Relaxed crystal structures

HoSnGe (Cmcm), relaxed in r2SCAN:
{"group": "Cmcm", "cell": {"a": 4.227, "b": 16.444, "c": 4.024}, "sites": [["Ho", "4c", 0, 0.0952, 0.25], ["Sn", "4c", 0, 0.7446, 0.25], ["Ge", "4c", 0, 0.4488, 0.25]]}

LaMgGe (Cmcm), relaxed in r2SCAN:
{"group": "Cmcm", "cell": {"a": 4.415, "b": 19.776, "c": 3.962}, "sites": [["La", "4c", 0, 0.0881, 0.25], ["Mg", "4c", 0, 0.7432, 0.25], ["Ge", "4c", 0, 0.4593, 0.25]]}

LaMgGe (P4/nmm), relaxed in r2SCAN:
{"group": "P4/nmm", "origin": 2, "cell": {"a": 4.37, "c": 7.805}, "sites": [["La", "2c", 0.25, 0.25, 0.3535], ["Mg", "2a", 0.75, 0.25, 0], ["Ge", "2c", 0.25, 0.25, 0.7748]]}

LaPbGe (Cmcm), relaxed in r2SCAN:
{"group": "Cmcm", "cell": {"a": 4.503, "b": 18.661, "c": 4.085}, "sites": [["La", "4c", 0, 0.0948, 0.25], ["Pb", "4c", 0, 0.73, 0.25], ["Ge", "4c", 0, 0.4579, 0.25]]}

AcPbGe (Cmcm), relaxed in r2SCAN:
{"group": "Cmcm", "cell": {"a": 4.59, "b": 19.481, "c": 4.168}, "sites": [["Ac", "4c", 0, 0.0973, 0.25], ["Pb", "4c", 0, 0.7328, 0.25], ["Ge", "4c", 0, 0.4603, 0.25]]}

AcSnGe (Cmcm), relaxed in LDA:
{"group": "Cmcm", "cell": {"a": 4.394, "b": 18.818, "c": 4.077}, "sites": [["Ac", "4c", 0, 0.1003, 0.25], ["Sn", "4c", 0, 0.7409, 0.25], ["Ge", "4c", 0, 0.4597, 0.25]]}

AcInGe (Cmcm), relaxed in r2SCAN:
{"group": "Cmcm", "cell": {"a": 4.521, "b": 19.814, "c": 4.056}, "sites": [["Ac", "4c", 0, 0.0963, 0.25], ["In", "4c", 0, 0.7423, 0.25], ["Ge", "4c", 0, 0.4607, 0.25]]}

CaPbGe (Cmcm), relaxed in r2SCAN:
{"group": "Cmcm", "cell": {"a": 4.457, "b": 18.764, "c": 3.943}, "sites": [["Ca", "4c", 0, 0.086, 0.25], ["Pb", "4c", 0, 0.7182, 0.25], ["Ge", "4c", 0, 0.4577, 0.25]]}

NdPbGe (Cmcm), relaxed in r2SCAN:
{"group": "Cmcm", "cell": {"a": 4.455, "b": 17.795, "c": 4.08}, "sites": [["Nd", "4c", 0, 0.0939, 0.25], ["Pb", "4c", 0, 0.7336, 0.25], ["Ge", "4c", 0, 0.4543, 0.25]]}

YPbGe (Cmcm), relaxed in r2SCAN:
{"group": "Cmcm", "cell": {"a": 4.318, "b": 17.291, "c": 4.057}, "sites": [["Y", "4c", 0, 0.0909, 0.25], ["Pb", "4c", 0, 0.7301, 0.25], ["Ge", "4c", 0, 0.4513, 0.25]]}

AcSnGe (I41md), relaxed in r2SCAN:
{"group": "I4_1md", "cell": {"a": 4.505, "c": 17.569}, "sites": [["Ac", "4a", 0, 0, 0], ["Sn", "4a", 0, 0, 0.5881], ["Ge", "4a", 0, 0, 0.429]]}

AcSnGe (Cmmm), relaxed in r2SCAN:
{"group": "Cmmm", "cell": {"a": 4.201, "b": 19.324, "c": 4.435}, "sites": [["Ac", "4i", 0, 0.3517, 0], ["Sn", "2a", 0, 0, 0], ["Sn", "2c", 0.5, 0, 0.5], ["Ge", "4j", 0, 0.2111, 0.5]]}

AcSnGe (Imma), relaxed in r2SCAN:
{"group": "Imma", "cell": {"a": 4.55, "b": 4.538, "c": 17.236}, "sites": [["Ac", "4e", 0, 0.25, 0.6122], ["Sn", "4e", 0, 0.25, 0.1989], ["Ge", "4e", 0, 0.25, 0.036]]}
